Relaxed surfaces of LiH (F-43m)

Miller indices refer to the conventional cell with roughly a = 4.3 Å. A slab's termination, or an adsorbate's site, needn't be the most stable one. Unless it was free, the lattice is the bulk crystal's, which may come from another functional.

A (110) slab (10 H and 10 Li atoms), relaxed in r2SCAN:
20
Lattice="3.0355 0 0 0 4.2928 0 0 0 27.7197" pbc="T T F"
H 1.518 1.034 7.059
Li 0 0.132 7.169
Li 1.518 2.153 8.521
H 0 3.203 8.544
H 1.518 1.064 10.056
Li 0 4.278 10.075
Li 1.518 2.131 11.579
H 0 3.205 11.587
H 1.518 1.059 13.099
Li 0 4.278 13.103
Li 1.518 2.132 14.616
H 0 3.205 14.621
H 1.518 1.059 16.133
Li 0 4.278 16.14
Li 1.518 2.132 17.645
H 0 3.21 17.664
Li 0 0.007 19.199
H 1.518 1.056 19.176
Li 1.518 2.278 20.55
H 0 3.18 20.661

A (331) slab (15 H and 15 Li atoms), relaxed in r2SCAN with the first 10 atoms held:
30
Lattice="3.0355 0 0 1.5177 6.6157 0 0 0 28.094" pbc="T T F"
H 0 0 11.954
Li 3.035 5.571 12.2
H 1.518 2.437 12.939
Li 3.035 1.393 13.185
H 3.035 4.875 13.924
Li 1.518 3.83 14.17
H 3.035 0.696 14.909
Li 3.035 6.268 15.155
H 1.518 3.134 15.894
Li 3.035 2.089 16.14
H 1.518 0.817 7.184
Li 1.518 6.592 7.422
Li 1.518 2.439 8.076
H 3.035 3.442 8.123
H 1.518 5.817 9.116
Li 3.035 4.811 9.26
H 1.518 1.689 10.024
Li 3.035 0.69 10.166
Li 1.518 3.117 11.11
H 3.035 4.15 11.082
Li 1.518 4.544 17.021
H 3.035 5.593 16.988
Li 1.518 0.427 18.041
H 3.035 1.43 17.968
H 1.518 3.896 18.834
Li 3.035 2.91 19.054
Li 1.518 5.347 19.851
H 3.035 6.311 19.985
Li 1.518 1.342 20.826
H 3.035 2.225 20.788

A (211) slab (15 H and 15 Li atoms), relaxed in r2SCAN with the first 10 atoms held:
30
Lattice="3.0355 0 0 0 7.4354 0 0 0 26.3278" pbc="T T F"
H 0 3.098 11.411
Li 0 4.957 11.411
H 1.518 0.62 12.288
Li 1.518 2.478 12.288
Li 0 0 13.164
H 0 5.577 13.164
H 1.518 3.098 14.04
Li 1.518 4.957 14.04
H 0 0.62 14.916
Li 0 2.478 14.916
H 1.518 0.15 6.768
Li 0 6.651 6.852
H 0 5.202 7.824
Li 1.518 1.244 8.118
Li 1.518 4.772 8.599
H 1.518 2.908 8.863
H 0 0.723 9.419
Li 0 2.595 9.745
H 1.518 5.537 10.505
Li 1.518 7.377 10.46
Li 1.518 0.01 15.806
H 1.518 5.616 15.927
H 0 3.001 16.556
Li 0 4.79 16.95
Li 1.518 2.675 17.407
H 1.518 0.811 17.716
H 1.518 4.255 18.271
Li 0 0.312 18.511
Li 1.518 5.491 19.483
H 0 6.407 19.645

A (210) slab (30 H and 30 Li atoms), relaxed in r2SCAN with the first 26 atoms held:
60
Lattice="5.2576 0 0 -1.7525 7.8376 0 0 0 28.4586" pbc="T T F"
Li 0.876 1.959 11.35
Li 2.629 5.878 11.35
H 0 3.527 11.83
H 1.753 7.446 11.83
Li 3.505 3.135 12.309
Li 0 7.054 12.309
H 0.876 0.784 12.789
H 2.629 4.703 12.789
Li 4.381 0.392 13.269
Li 0.876 4.311 13.269
H 3.505 1.959 13.749
H 0 5.878 13.749
Li 1.753 1.568 14.229
Li 3.505 5.486 14.229
H 0.876 3.135 14.709
H 2.629 7.054 14.709
Li 4.381 2.743 15.189
Li 0.876 6.662 15.189
H 1.753 0.392 15.669
H 3.505 4.311 15.669
Li 0 0 16.149
Li 1.753 3.919 16.149
H 4.381 1.568 16.629
H 0.876 5.486 16.629
Li 2.629 1.176 17.109
Li -0.876 5.094 17.109
H 4.413 2.463 6.96
Li 2.977 1.568 7.548
Li 3.747 4.191 7.485
H 3.521 6.114 7.83
H 2.005 3.07 8.053
Li 0.236 2.501 8.424
Li 1.843 6.223 8.477
H 2.696 0.018 8.695
H -0.845 3.81 9.172
Li -0.87 7.313 9.167
Li 2.659 3.587 9.657
H 0.048 1.111 9.751
H 1.716 5.144 9.966
Li 3.526 0.768 10.328
Li -0.008 4.735 10.43
H -0.885 6.305 10.828
H 2.622 2.301 10.919
H 1.749 2.763 17.577
H 3.496 6.645 17.562
Li 0.037 2.359 18.092
Li 1.744 6.268 18.068
H 4.31 3.896 18.536
H 2.69 0.033 18.592
Li -0.87 7.383 18.973
Li 2.528 3.548 19.099
H 0.23 1.157 19.583
H 1.526 5.108 19.585
Li -0.248 4.812 19.928
Li 3.751 1.004 19.995
H -1.215 6.251 20.398
H 2.719 2.431 20.476
Li 2.276 6.274 20.838
Li 1.612 1.045 20.944
H 1.384 7.774 21.314
